Relaxed structures from a DFT study of Au substituting for Si at the Σ7 (321)[-111] symmetric tilt grain boundary in diamond-cubic Si

They can include metastable forms and reference structures, such as a clean host or a free molecule. Learned potentials proposed many of the starting structures, and made any amorphous part.

A periodic cell (AuSi251, net moment 1 μB), relaxed in r2SCAN:
252
Lattice="12.5729 -5.8805 0 3.1432 11.7609 0 0 0 30.6674" pbc="T T T"
Si 6.674 -1.77 0.155
Si 3.531 4.11 0.156
Si 12.962 4.109 0.163
Si 5.879 0.257 0.95
Si 2.735 6.136 0.956
Si 12.166 6.136 0.954
Si 3.557 0.43 1.089
Si 12.987 0.429 1.094
Si 9.844 6.31 1.088
Si 13.011 -3.334 1.236
Si 9.868 2.546 1.235
Si 6.722 8.429 1.23
Si 2.775 2.526 1.688
Si 12.204 2.525 1.693
Si 9.059 8.406 1.683
Si 9.793 -1.377 2.041
Si 6.649 4.506 2.035
Si 3.506 10.382 2.051
Si 12.125 -1.381 2.213
Si 8.981 4.5 2.207
Si 5.839 10.381 2.212
Si 12.257 -5.08 2.739
Si 9.114 0.801 2.737
Si 5.969 6.684 2.732
Si 6.787 0.818 2.989
Si 3.644 6.698 2.994
Si 13.074 6.699 2.992
Si 9.048 -2.968 3.62
Si 5.904 2.914 3.614
Si 2.763 8.789 3.636
Si 6.7 -2.938 3.807
Si 3.557 2.945 3.813
Si 12.987 2.941 3.818
Si 3.559 -0.891 4.376
Si 12.99 -0.893 4.377
Si 5.93 -0.831 4.443
Si 9.847 4.987 4.369
Si 12.217 5.05 4.447
Si 2.787 5.052 4.451
Si 0.439 1.213 5.005
Si 9.869 1.214 5.003
Si 6.725 7.098 4.996
Si 2.779 1.201 5.16
Si 12.209 1.197 5.165
Si 9.065 7.078 5.15
Si 12.225 -2.583 5.812
Si 9.865 -2.54 5.79
Si 6.721 3.343 5.782
Si 9.082 3.299 5.804
Si 3.577 9.215 5.812
Si 5.939 9.179 5.812
Si 9.078 -0.448 6.521
Si 5.932 5.436 6.51
Si 15.364 5.432 6.524
Si 6.718 -0.426 6.603
Si 3.574 5.457 6.614
Si 13.005 5.457 6.607
Si 9.074 -4.194 7.279
Si 3.573 1.635 7.333
Si 13.003 1.629 7.341
Si 5.929 1.686 7.267
Si 9.861 7.509 7.321
Si 2.786 7.559 7.314
Si 13.012 -2.163 8
Si 5.938 -2.135 8.022
Si 9.869 3.719 7.991
Si 2.793 3.755 8.039
Si 12.223 3.754 8.031
Si 6.724 9.6 8
Si 0.436 -0.058 8.738
Si 9.867 -0.057 8.736
Si 6.721 5.827 8.719
Si 2.796 -0.071 8.761
Si 12.23 -0.078 8.771
Si 9.083 5.807 8.751
Si 9.867 -3.771 9.45
Si 12.225 -3.843 9.444
Si 9.078 2.039 9.431
Si 6.719 2.106 9.434
Si 5.931 7.916 9.439
Si 3.573 7.974 9.5
Si 6.722 -1.708 10.199
Si 3.574 4.182 10.224
Si 5.924 4.18 10.233
Si 13.006 4.187 10.211
Si 9.076 -1.701 10.264
Si 2.782 10.062 10.269
Si 3.595 0.344 10.939
Si 5.954 0.429 10.876
Si 9.889 6.23 10.925
Si 12.247 6.329 10.909
Si 13.029 0.336 10.955
Si 2.814 6.304 10.982
Si 13.006 -3.446 11.618
Si 2.801 2.447 11.612
Si 9.859 2.445 11.602
Si 12.228 2.445 11.591
Si 6.703 8.316 11.611
Si 9.076 8.323 11.588
Si 9.04 4.531 12.332
Si 5.885 10.4 12.347
Si 12.202 -1.369 12.377
Si 6.718 4.593 12.445
Si 9.874 -1.292 12.496
Si 3.56 10.473 12.502
Si 6.772 0.881 13.033
Si 13.035 6.791 13.093
Si 12.251 -5.038 13.195
Si 9.121 0.835 13.163
Si 3.608 6.743 13.195
Si 5.968 6.705 13.18
Si 6.862 -3.015 13.684
Si 3.767 2.811 13.72
Si 13.146 2.868 13.693
Si 6.076 2.932 13.995
Si 9.145 -2.918 14.064
Si 2.857 8.838 14.085
Si 5.926 -0.955 14.17
Si 12.195 4.925 14.183
Si 3.662 -1.686 14.445
Si 2.819 4.847 14.352
Si 13.099 -1.686 14.504
Si 9.915 4.227 14.455
Si 13.073 -3.989 15.195
Si 9.841 1.93 15.16
Si 6.741 7.777 15.162
Si 2.815 1.662 15.49
Si 12.139 1.794 15.49
Si 9.046 7.647 15.493
Si 3.584 -0.328 16.308
Si 12.885 -0.237 16.291
Si 9.831 5.622 16.291
Si 5.904 -0.437 16.413
Si 6.024 3.303 16.422
Si 12.148 5.45 16.423
Si 8.997 -2.554 16.572
Si 2.602 5.532 16.581
Si 2.684 9.25 16.578
Si 6.666 -2.534 17.02
Si 12.924 3.358 17.029
Au 3.678 3.451 16.957
Si 12.203 -4.499 17.38
Si 9.087 1.363 17.375
Si 5.913 7.24 17.359
Si 9.874 -4.507 17.542
Si 6.774 1.383 17.511
Si 3.58 7.327 17.585
Si 6.607 5.052 18.013
Si 9.727 -0.805 18.08
Si 3.453 10.978 18.079
Si 2.633 -0.824 18.331
Si 8.926 5.074 18.331
Si 12.03 -0.804 18.352
Si 9.802 2.974 18.95
Si 6.657 8.836 18.948
Si 12.868 -2.897 18.973
Si 2.605 3.05 19.03
Si 9.006 8.822 19.139
Si 12.145 2.95 19.154
Si 3.47 0.929 19.677
Si 5.849 0.928 19.658
Si 2.711 6.802 19.736
Si 12.154 6.782 19.708
Si 12.913 0.845 19.788
Si 9.788 6.719 19.779
Si 8.957 -1.202 20.335
Si 5.83 4.662 20.283
Si 15.27 4.68 20.339
Si 6.615 -1.171 20.469
Si 3.483 4.692 20.453
Si 12.931 4.691 20.495
Si 12.096 -3.327 21.146
Si 8.982 2.545 21.115
Si 6.62 2.591 21.119
Si 5.846 8.42 21.117
Si 9.742 -3.285 21.15
Si 3.486 8.485 21.159
Si 0.343 0.466 21.845
Si 9.767 0.453 21.849
Si 6.624 6.317 21.823
Si 12.127 0.431 21.944
Si 2.706 0.478 21.869
Si 8.986 6.305 21.93
Si 12.922 -1.677 22.612
Si 5.842 -1.618 22.646
Si 9.779 4.197 22.604
Si 2.706 4.253 22.641
Si 6.632 10.112 22.568
Si 12.135 4.252 22.664
Si 8.967 -3.718 23.331
Si 3.487 2.136 23.343
Si 5.842 2.166 23.309
Si 2.699 8.048 23.336
Si 12.917 2.132 23.364
Si 9.757 8.015 23.352
Si 5.849 5.933 24.044
Si 6.626 0.079 24.08
Si 8.988 0.056 24.061
Si 15.279 5.94 24.059
Si 3.487 5.954 24.077
Si 12.915 5.959 24.087
Si 12.137 -2.109 24.781
Si 9.776 -2.039 24.764
Si 6.637 3.84 24.756
Si 8.996 3.769 24.775
Si 3.494 9.728 24.77
Si 5.852 9.67 24.751
Si 2.712 1.694 25.526
Si 12.141 1.693 25.543
Si 8.992 7.576 25.534
Si 12.935 -4.182 25.585
Si 9.791 1.698 25.586
Si 6.643 7.588 25.561
Si 3.475 -0.446 26.229
Si 12.905 -0.449 26.24
Si 9.76 5.434 26.232
Si 5.834 -0.345 26.259
Si 2.692 5.531 26.258
Si 12.121 5.534 26.265
Si 6.637 -2.448 26.915
Si 9.008 -2.447 26.938
Si 3.495 3.429 26.913
Si 5.866 3.432 26.931
Si 12.925 3.432 26.922
Si 2.724 9.316 26.943
Si 9.831 -4.529 27.679
Si 6.687 1.352 27.676
Si 3.543 7.231 27.676
Si 12.158 -4.603 27.817
Si 9.014 1.278 27.816
Si 5.87 7.164 27.8
Si 2.689 -0.915 28.412
Si 12.118 -0.916 28.42
Si 8.975 4.965 28.413
Si 9.759 -0.849 28.508
Si 6.616 5.036 28.497
Si 3.474 10.912 28.514
Si 2.571 3.007 29.015
Si 12.002 3.007 29.022
Si 8.859 8.888 29.015
Si 12.861 -2.97 29.392
Si 9.718 2.912 29.39
Si 6.575 8.792 29.383
Si 3.516 0.951 29.514
Si 12.946 0.95 29.519
Si 9.803 6.831 29.513
Si 5.786 1.664 29.789
Si 2.645 7.54 29.793
Si 12.074 7.541 29.793
Si 8.983 -1.916 30.502
Si 5.839 3.97 30.494
Si 2.699 9.842 30.509

A periodic cell (AuSi251, net moment 1 μB), relaxed in r2SCAN:
252
Lattice="12.5729 -5.8805 0 3.1432 11.7609 0 0 0 30.6674" pbc="T T T"
Si 6.676 -1.772 0.157
Si 3.533 4.108 0.157
Si 12.964 4.106 0.164
Si 5.881 0.254 0.955
Si 2.736 6.133 0.955
Si 12.167 6.134 0.957
Si 3.559 0.428 1.091
Si 12.987 0.427 1.093
Si 9.845 6.309 1.092
Si 13.012 -3.335 1.238
Si 9.87 2.545 1.238
Si 6.725 8.427 1.233
Si 2.776 2.525 1.687
Si 12.207 2.522 1.695
Si 9.061 8.405 1.687
Si 9.793 -1.377 2.042
Si 6.649 4.502 2.036
Si 3.507 10.382 2.051
Si 12.125 -1.382 2.214
Si 8.982 4.499 2.21
Si 5.841 10.381 2.212
Si 12.257 -5.079 2.74
Si 9.116 0.802 2.74
Si 5.968 6.679 2.729
Si 6.789 0.82 2.992
Si 3.643 6.699 2.991
Si 13.074 6.7 2.994
Si 9.047 -2.967 3.622
Si 5.904 2.914 3.618
Si 2.762 8.789 3.634
Si 6.699 -2.935 3.811
Si 3.557 2.946 3.811
Si 12.987 2.941 3.821
Si 3.561 -0.888 4.374
Si 12.988 -0.891 4.377
Si 5.932 -0.827 4.447
Si 9.845 4.99 4.372
Si 2.785 5.053 4.447
Si 12.215 5.051 4.447
Si 0.438 1.218 5.004
Si 9.871 1.218 5.006
Si 6.721 7.093 4.991
Si 2.778 1.205 5.158
Si 12.211 1.199 5.172
Si 9.06 7.082 5.153
Si 12.223 -2.578 5.813
Si 9.863 -2.535 5.791
Si 6.719 3.346 5.787
Si 9.08 3.302 5.808
Si 3.577 9.216 5.81
Si 5.939 9.175 5.798
Si 9.083 -0.441 6.527
Si 5.928 5.438 6.514
Si 15.358 5.434 6.516
Si 6.721 -0.416 6.607
Si 3.569 5.46 6.607
Si 12.999 5.46 6.606
Si 9.062 -4.19 7.274
Si 3.57 1.642 7.33
Si 13.008 1.633 7.349
Si 5.927 1.693 7.276
Si 9.852 7.518 7.325
Si 2.79 7.562 7.316
Si 13.007 -2.158 8.003
Si 5.938 -2.119 8.027
Si 9.865 3.727 7.994
Si 2.789 3.765 8.038
Si 12.219 3.757 8.031
Si 6.724 9.593 7.978
Si 0.426 -0.057 8.726
Si 2.787 -0.086 8.725
Si 9.881 -0.042 8.74
Si 6.713 5.835 8.726
Si 12.245 -0.069 8.793
Si 9.073 5.814 8.754
Si 9.842 -3.766 9.444
Si 12.196 -3.844 9.428
Si 9.075 2.049 9.437
Si 6.715 2.123 9.445
Si 5.936 7.93 9.438
Si 3.576 7.974 9.504
Si 6.739 -1.669 10.2
Si 3.563 4.204 10.224
Si 5.911 4.193 10.249
Si 12.997 4.19 10.21
Si 9.086 -1.682 10.263
Si 2.774 10.062 10.254
Si 3.587 0.328 10.89
Si 5.942 0.459 10.895
Si 9.865 6.234 10.933
Si 12.223 6.329 10.903
Si 13.048 0.351 10.986
Si 2.838 6.325 11.04
Si 2.751 2.415 11.513
Si 12.963 -3.432 11.594
Si 9.847 2.456 11.611
Si 12.222 2.456 11.602
Si 6.751 8.369 11.587
Si 9.108 8.358 11.576
Si 9.007 4.53 12.346
Si 5.884 10.426 12.34
Si 12.2 -1.356 12.399
Si 9.857 -1.26 12.506
Si 6.678 4.617 12.477
Si 3.557 10.508 12.468
Si 6.698 0.946 13.08
Si 13.007 6.799 13.081
Si 12.217 -5.037 13.156
Si 9.07 0.869 13.178
Si 6.056 6.782 13.164
Si 3.743 6.904 13.221
Si 3.588 2.753 13.624
Si 6.865 -2.983 13.684
Si 13.167 2.878 13.692
Si 5.881 3.004 14.028
Au 2.675 4.962 14.022
Si 9.145 -2.902 14.065
Si 2.88 8.925 14.085
Si 5.905 -0.932 14.18
Si 12.196 4.928 14.183
Si 13.006 -1.834 14.548
Si 3.641 -1.644 14.456
Si 9.919 4.235 14.454
Si 12.945 -4.085 15.21
Si 9.855 1.938 15.163
Si 6.77 7.821 15.171
Si 2.696 1.731 15.492
Si 12.161 1.766 15.471
Si 9.066 7.674 15.499
Si 12.917 -0.281 16.248
Si 3.545 -0.264 16.304
Si 2.659 5.542 16.341
Si 9.829 5.635 16.284
Si 5.87 -0.425 16.426
Si 12.144 5.442 16.427
Si 5.821 3.347 16.533
Si 9.004 -2.547 16.573
Si 2.689 9.264 16.579
Si 3.479 3.414 16.918
Si 6.673 -2.511 17.029
Si 12.926 3.343 17.019
Si 12.177 -4.541 17.419
Si 9.054 1.386 17.367
Si 5.909 7.261 17.353
Si 6.719 1.4 17.525
Si 3.569 7.295 17.509
Si 9.853 -4.513 17.561
Si 6.582 5.082 18.049
Si 9.746 -0.793 18.062
Si 3.451 10.952 18.114
Si 2.636 -0.827 18.334
Si 12.072 -0.814 18.333
Si 8.911 5.065 18.315
Si 12.943 -2.911 18.947
Si 9.8 2.973 18.949
Si 6.66 8.839 18.95
Si 12.147 2.939 19.145
Si 2.72 2.982 19.076
Si 9.009 8.817 19.142
Si 3.493 0.864 19.738
Si 5.864 0.902 19.689
Si 2.721 6.773 19.684
Si 12.138 6.765 19.717
Si 12.927 0.836 19.779
Si 9.77 6.706 19.778
Si 8.987 -1.214 20.325
Si 5.842 4.667 20.32
Si 15.271 4.655 20.358
Si 6.644 -1.193 20.479
Si 3.502 4.685 20.47
Si 12.93 4.676 20.495
Si 9.772 -3.299 21.136
Si 12.134 -3.344 21.119
Si 8.99 2.538 21.118
Si 6.629 2.584 21.132
Si 5.853 8.413 21.12
Si 3.492 8.451 21.138
Si 9.781 0.444 21.845
Si 6.635 6.32 21.848
Si 0.354 0.447 21.853
Si 2.715 0.441 21.909
Si 12.14 0.418 21.937
Si 8.993 6.297 21.938
Si 12.93 -1.692 22.608
Si 2.713 4.244 22.648
Si 9.786 4.188 22.61
Si 6.646 10.085 22.59
Si 5.859 -1.632 22.653
Si 12.141 4.24 22.665
Si 8.992 -3.724 23.324
Si 5.85 2.157 23.32
Si 2.707 8.028 23.324
Si 3.496 2.125 23.352
Si 12.925 2.119 23.361
Si 9.78 8.004 23.354
Si 8.999 0.048 24.06
Si 6.637 0.069 24.085
Si 3.493 5.942 24.086
Si 5.854 5.926 24.06
Si 12.924 5.948 24.087
Si 15.286 5.93 24.064
Si 12.146 -2.119 24.779
Si 9.787 -2.047 24.765
Si 6.644 3.832 24.765
Si 9.002 3.761 24.78
Si 3.502 9.713 24.761
Si 5.862 9.652 24.765
Si 2.719 1.687 25.534
Si 12.149 1.684 25.542
Si 9.005 7.567 25.536
Si 12.942 -4.191 25.589
Si 9.799 1.689 25.587
Si 6.655 7.576 25.577
Si 3.482 -0.454 26.234
Si 12.911 -0.458 26.24
Si 9.768 5.426 26.237
Si 5.841 -0.353 26.263
Si 2.697 5.524 26.265
Si 12.128 5.527 26.266
Si 6.644 -2.456 26.918
Si 9.015 -2.454 26.939
Si 3.501 3.423 26.919
Si 5.872 3.426 26.938
Si 12.932 3.425 26.921
Si 2.73 9.307 26.938
Si 9.836 -4.535 27.681
Si 6.693 1.345 27.68
Si 3.55 7.225 27.679
Si 12.162 -4.609 27.82
Si 9.019 1.272 27.817
Si 5.876 7.156 27.811
Si 2.693 -0.92 28.415
Si 12.122 -0.922 28.42
Si 8.98 4.96 28.418
Si 9.764 -0.854 28.509
Si 6.621 5.028 28.504
Si 3.478 10.905 28.511
Si 2.574 3.002 29.018
Si 12.006 3.004 29.022
Si 8.862 8.884 29.018
Si 12.864 -2.974 29.394
Si 9.723 2.907 29.392
Si 6.579 8.788 29.389
Si 3.519 0.946 29.515
Si 12.949 0.946 29.517
Si 9.806 6.828 29.516
Si 5.79 1.658 29.791
Si 2.647 7.537 29.793
Si 12.077 7.538 29.794
Si 8.985 -1.919 30.503
Si 5.842 3.963 30.498
Si 2.701 9.84 30.507

A periodic cell (AuSi251, net moment 1 μB), relaxed in r2SCAN:
252
Lattice="12.5729 -5.8805 0 3.1432 11.7609 0 0 0 30.6674" pbc="T T T"
Si 6.671 -1.772 0.157
Si 3.529 4.107 0.157
Si 12.957 4.109 0.158
Si 5.873 0.253 0.953
Si 2.73 6.132 0.952
Si 12.159 6.133 0.956
Si 3.552 0.427 1.088
Si 12.982 0.429 1.092
Si 9.838 6.309 1.093
Si 13.006 -3.331 1.231
Si 9.862 2.547 1.232
Si 6.72 8.424 1.23
Si 2.769 2.523 1.683
Si 12.197 2.525 1.685
Si 9.055 8.405 1.687
Si 9.786 -1.375 2.04
Si 6.644 4.504 2.039
Si 3.499 10.386 2.032
Si 12.118 -1.38 2.208
Si 8.975 4.499 2.209
Si 5.831 10.376 2.201
Si 12.249 -5.076 2.723
Si 9.105 0.803 2.732
Si 5.964 6.682 2.732
Si 6.78 0.82 2.988
Si 3.638 6.7 2.985
Si 13.068 6.701 2.99
Si 9.04 -2.967 3.617
Si 5.898 2.914 3.616
Si 2.752 8.795 3.605
Si 6.693 -2.934 3.81
Si 3.551 2.944 3.804
Si 12.978 2.947 3.807
Si 3.551 -0.893 4.36
Si 12.981 -0.887 4.367
Si 5.919 -0.826 4.44
Si 9.838 4.993 4.369
Si 2.779 5.051 4.434
Si 12.208 5.054 4.443
Si 0.431 1.222 4.979
Si 9.858 1.219 4.994
Si 6.717 7.1 4.995
Si 2.77 1.197 5.141
Si 12.196 1.203 5.149
Si 9.056 7.084 5.154
Si 12.215 -2.58 5.797
Si 9.854 -2.535 5.785
Si 6.714 3.347 5.783
Si 9.074 3.303 5.802
Si 3.567 9.23 5.768
Si 5.928 9.184 5.798
Si 9.059 -0.442 6.506
Si 5.925 5.439 6.512
Si 15.353 5.444 6.49
Si 6.703 -0.416 6.599
Si 3.565 5.459 6.589
Si 12.995 5.463 6.602
Si 2.771 7.571 7.244
Si 9.062 -4.189 7.274
Si 3.566 1.632 7.309
Si 12.988 1.637 7.319
Si 5.922 1.697 7.274
Si 9.85 7.521 7.326
Si 13 -2.16 7.982
Si 5.923 -2.119 8.023
Si 2.784 3.747 8.002
Si 9.86 3.728 7.987
Si 12.212 3.758 8.025
Si 6.713 9.609 7.984
Si 2.787 -0.063 8.747
Si 9.839 -0.053 8.718
Si 12.195 -0.076 8.734
Si 0.426 -0.039 8.692
Si 6.713 5.836 8.724
Si 9.075 5.815 8.755
Si 9.848 -3.767 9.445
Si 12.207 -3.837 9.427
Si 9.073 2.048 9.428
Si 6.715 2.126 9.446
Si 5.918 7.929 9.422
Si 3.559 7.997 9.402
Si 6.698 -1.686 10.205
Si 3.573 4.175 10.173
Si 12.998 4.186 10.206
Si 2.775 10.074 10.202
Si 9.049 -1.696 10.251
Si 5.924 4.199 10.26
Si 2.771 6.306 10.813
Si 12.99 0.329 10.905
Si 3.597 0.368 10.921
Si 5.954 0.463 10.905
Si 9.876 6.235 10.932
Si 12.235 6.327 10.905
Si 12.99 -3.438 11.598
Si 12.227 2.439 11.595
Si 2.785 2.465 11.581
Si 9.838 2.45 11.607
Si 6.688 8.339 11.596
Si 9.062 8.334 11.589
Si 12.157 -1.361 12.35
Si 5.889 10.425 12.329
Si 9.031 4.544 12.36
Si 3.573 10.465 12.392
Si 9.829 -1.284 12.483
Si 6.674 4.642 12.507
Si 3.458 6.844 12.963
Si 6.733 0.931 13.09
Si 13.052 6.795 13.074
Si 12.264 -5.064 13.167
Si 9.096 0.848 13.18
Si 5.857 6.791 13.173
Si 6.844 -3.001 13.687
Si 13.184 2.797 13.705
Si 3.699 2.913 13.68
Si 9.131 -2.923 14.06
Si 5.982 2.989 14.064
Si 5.901 -0.94 14.183
Si 12.32 4.911 14.204
Si 2.734 4.982 14.167
Au 2.967 8.911 14.223
Si 10.005 4.188 14.445
Si 13.056 -1.677 14.468
Si 3.622 -1.637 14.458
Si 13.016 -3.985 15.173
Si 9.898 1.893 15.178
Si 6.689 7.821 15.174
Si 2.753 1.797 15.493
Si 9.012 7.638 15.475
Si 12.205 1.759 15.553
Si 12.992 -0.278 16.304
Si 3.534 -0.239 16.292
Si 9.861 5.615 16.258
Si 5.857 -0.435 16.429
Si 12.188 5.44 16.437
Si 2.745 5.495 16.416
Si 8.98 -2.555 16.571
Si 5.845 3.337 16.575
Si 2.709 9.304 16.662
Si 6.639 -2.54 17.014
Si 3.508 3.389 17.018
Si 12.96 3.352 17.091
Si 12.215 -4.504 17.398
Si 9.063 1.372 17.382
Si 5.899 7.269 17.387
Si 6.728 1.376 17.544
Si 9.882 -4.498 17.556
Si 3.566 7.305 17.577
Si 9.745 -0.807 18.071
Si 6.608 5.09 18.063
Si 3.446 10.981 18.169
Si 2.634 -0.806 18.339
Si 12.073 -0.817 18.343
Si 8.941 5.059 18.304
Si 12.956 -2.906 18.967
Si 9.794 2.964 18.969
Si 6.664 8.857 18.958
Si 2.732 2.948 19.144
Si 9.012 8.814 19.145
Si 12.132 2.94 19.183
Si 5.873 0.893 19.712
Si 2.727 6.768 19.728
Si 12.157 6.771 19.716
Si 3.504 0.84 19.781
Si 12.927 0.834 19.796
Si 9.787 6.706 19.772
Si 8.993 -1.218 20.338
Si 5.854 4.666 20.333
Si 15.276 4.683 20.4
Si 6.653 -1.203 20.489
Si 3.512 4.68 20.502
Si 12.933 4.684 20.516
Si 9.782 -3.3 21.147
Si 12.142 -3.344 21.136
Si 8.986 2.536 21.136
Si 6.631 2.581 21.149
Si 5.852 8.42 21.127
Si 3.491 8.463 21.158
Si 2.716 0.424 21.943
Si 9.785 0.443 21.855
Si 0.356 0.455 21.895
Si 6.643 6.326 21.851
Si 9.002 6.296 21.935
Si 12.143 0.419 21.951
Si 12.936 -1.689 22.62
Si 9.788 4.189 22.619
Si 6.649 10.073 22.612
Si 5.862 -1.639 22.662
Si 2.72 4.239 22.672
Si 12.142 4.246 22.682
Si 8.996 -3.725 23.332
Si 5.85 2.154 23.334
Si 2.709 8.034 23.34
Si 3.498 2.119 23.372
Si 12.928 2.123 23.37
Si 9.785 8 23.358
Si 9 0.046 24.067
Si 6.639 0.066 24.092
Si 3.497 5.946 24.098
Si 5.858 5.928 24.064
Si 15.287 5.935 24.095
Si 12.925 5.951 24.104
Si 12.149 -2.118 24.789
Si 9.79 -2.047 24.772
Si 6.645 3.833 24.772
Si 9.002 3.762 24.787
Si 5.862 9.644 24.782
Si 3.503 9.714 24.776
Si 12.149 1.685 25.547
Si 9.006 7.564 25.539
Si 12.943 -4.185 25.61
Si 2.719 1.682 25.55
Si 9.799 1.69 25.591
Si 6.657 7.571 25.587
Si 3.483 -0.458 26.244
Si 12.912 -0.455 26.245
Si 9.767 5.425 26.244
Si 5.841 -0.355 26.268
Si 2.698 5.525 26.272
Si 12.125 5.529 26.277
Si 6.644 -2.457 26.921
Si 9.015 -2.454 26.944
Si 3.502 3.424 26.925
Si 5.871 3.426 26.943
Si 12.93 3.426 26.925
Si 2.728 9.306 26.946
Si 9.834 -4.534 27.689
Si 6.691 1.345 27.683
Si 3.549 7.225 27.684
Si 12.159 -4.606 27.831
Si 9.017 1.272 27.819
Si 5.874 7.152 27.817
Si 2.69 -0.923 28.422
Si 12.12 -0.92 28.422
Si 8.976 4.961 28.422
Si 9.761 -0.853 28.512
Si 6.618 5.027 28.511
Si 3.476 10.908 28.512
Si 2.571 3.002 29.02
Si 12 3.004 29.02
Si 8.858 8.884 29.018
Si 12.861 -2.97 29.398
Si 9.717 2.908 29.392
Si 6.576 8.785 29.391
Si 3.516 0.947 29.515
Si 12.945 0.949 29.517
Si 9.802 6.829 29.518
Si 5.786 1.658 29.793
Si 2.643 7.538 29.793
Si 12.071 7.541 29.798
Si 8.98 -1.917 30.503
Si 5.838 3.962 30.501
Si 2.693 9.842 30.499
